Relaxed crystal structures

Sc2Ni6Ga (C2/m), relaxed in r2SCAN:
{"group": "C2/m", "cell": {"a": 8.546, "b": 5.051, "c": 5.658, "beta": 102.99}, "sites": [["Sc", "4i", 0.3529, 0, 0.151], ["Ni", "4i", 0.1223, 0, 0.6743], ["Ni", "8j", 0.1322, 0.2644, 0.3329], ["Ga", "2a", 0, 0, 0]]}

GaNbO4 (P2/c), relaxed in r2SCAN:
{"group": "P2/c", "cell": {"a": 4.611, "b": 5.575, "c": 4.95, "beta": 89.1}, "sites": [["Ga", "2f", 0.5, 0.6656, 0.25], ["Nb", "2e", 0, 0.1849, 0.25], ["O", "4g", 0.2283, 0.8862, 0.4205], ["O", "4g", 0.2713, 0.3865, 0.4224]]}

In4GaN5 (Cmc21), relaxed in r2SCAN:
{"group": "Cmc2_1", "cell": {"a": 17.446, "b": 6.004, "c": 5.586}, "sites": [["Ga", "4a", 0, 0.3403, 0], ["In", "8b", 0.1967, 0.3314, 0.0019], ["In", "8b", 0.4054, 0.3298, 0.0009], ["N", "4a", 0, 0.3616, 0.3539], ["N", "8b", 0.1993, 0.3267, 0.3879], ["N", "8b", 0.4095, 0.3244, 0.3905]]}

ZnIn7Ga2ON9 (Cm), relaxed in r2SCAN:
{"group": "Cm", "cell": {"a": 5.952, "b": 17.264, "c": 5.569, "beta": 90.02}, "sites": [["Zn", "2a", 0.3281, 0, -0.0177], ["In", "4b", 0.3416, 0.2001, -0.0033], ["In", "4b", 0.3298, 0.3998, -0.0042], ["In", "2a", 0.6641, 0, 0.5048], ["Ga", "4b", 0.6718, 0.2023, 0.5014], ["In", "4b", 0.6649, 0.3934, 0.5049], ["O", "2a", 0.3202, 0, 0.3751], ["N", "4b", 0.3542, 0.2078, 0.3885], ["N", "4b", 0.3179, 0.3932, 0.3857], ["N", "2a", 0.6501, 0, 0.8871], ["N", "4b", 0.6722, 0.2013, 0.8493], ["N", "4b", 0.6731, 0.4029, 0.8873]]}

KGaSe2 (C2/c), relaxed in revTPSS:
{"group": "C2/c", "cell": {"a": 10.987, "b": 10.987, "c": 15.624, "beta": 100.17}, "sites": [["K", "8f", 0.4639, 0.1873, 0.1076], ["K", "8f", 0.2159, 0.0619, 0.6138], ["Ga", "8f", 0.3981, 0.1889, 0.8359], ["Ga", "8f", 0.145, 0.0641, 0.3359], ["Se", "4e", 0, 0.9284, 0.25], ["Se", "4e", 0, 0.4467, 0.25], ["Se", "8f", 0.2051, 0.4375, 0.07], ["Se", "8f", 0.2593, 0.1878, 0.2502], ["Se", "8f", 0.4544, 0.3128, 0.5674]]}

CdIn7Ga2ON9 (P1), relaxed in r2SCAN:
{"group": "P1", "cell": {"a": 9.243, "b": 6.027, "c": 5.593, "alpha": 90.11, "beta": 89.88, "gamma": 109.13}, "sites": [["Ga", "1a", 0, 0.34, 0.995], ["Ga", "1a", 0.001, 0.6677, 0.5077], ["In", "1a", 0.393, 0.5304, 0.0085], ["In", "1a", 0.6048, 0.1369, 0.0073], ["In", "1a", 0.6068, 0.4734, 0.5069], ["In", "1a", 0.3944, 0.8637, 0.5064], ["In", "1a", 0.81, 0.7348, 0.006], ["In", "1a", 0.19, 0.9259, 0.0069], ["Cd", "1a", 0.1978, 0.2593, 0.5101], ["In", "1a", 0.8062, 0.0693, 0.5094], ["O", "1a", 0.9855, 0.364, 0.3525], ["N", "1a", -0.0014, 0.6366, 0.8579], ["N", "1a", 0.4068, 0.5356, 0.3894], ["N", "1a", 0.6042, 0.1316, 0.3928], ["N", "1a", 0.602, 0.4754, 0.8924], ["N", "1a", 0.3989, 0.8747, 0.8916], ["N", "1a", 0.8215, 0.7372, 0.3947], ["N", "1a", 0.1813, 0.8971, 0.3905], ["N", "1a", 0.1795, 0.2666, 0.9138], ["N", "1a", 0.8182, 0.0854, 0.8965]]}

CdIn7Ga2ON9 (Pmc21), relaxed in r2SCAN:
{"group": "Pmc2_1", "cell": {"a": 17.546, "b": 6, "c": 5.578}, "sites": [["Cd", "2a", 0, 0.3208, 0.9911], ["In", "4c", 0.1069, 0.8334, 0.0039], ["Ga", "4c", 0.199, 0.3397, -0.0011], ["In", "4c", 0.2931, 0.8295, 0], ["In", "4c", 0.3958, 0.331, 0.0007], ["In", "2b", 0.5, 0.8316, 0.0019], ["O", "2a", 0, 0.3084, 0.4064], ["N", "4c", 0.1104, 0.8254, 0.3889], ["N", "4c", 0.1985, 0.3621, 0.353], ["N", "4c", 0.29, 0.8238, 0.3903], ["N", "4c", 0.3969, 0.327, 0.3871], ["N", "2b", 0.5, 0.8269, 0.3878]]}
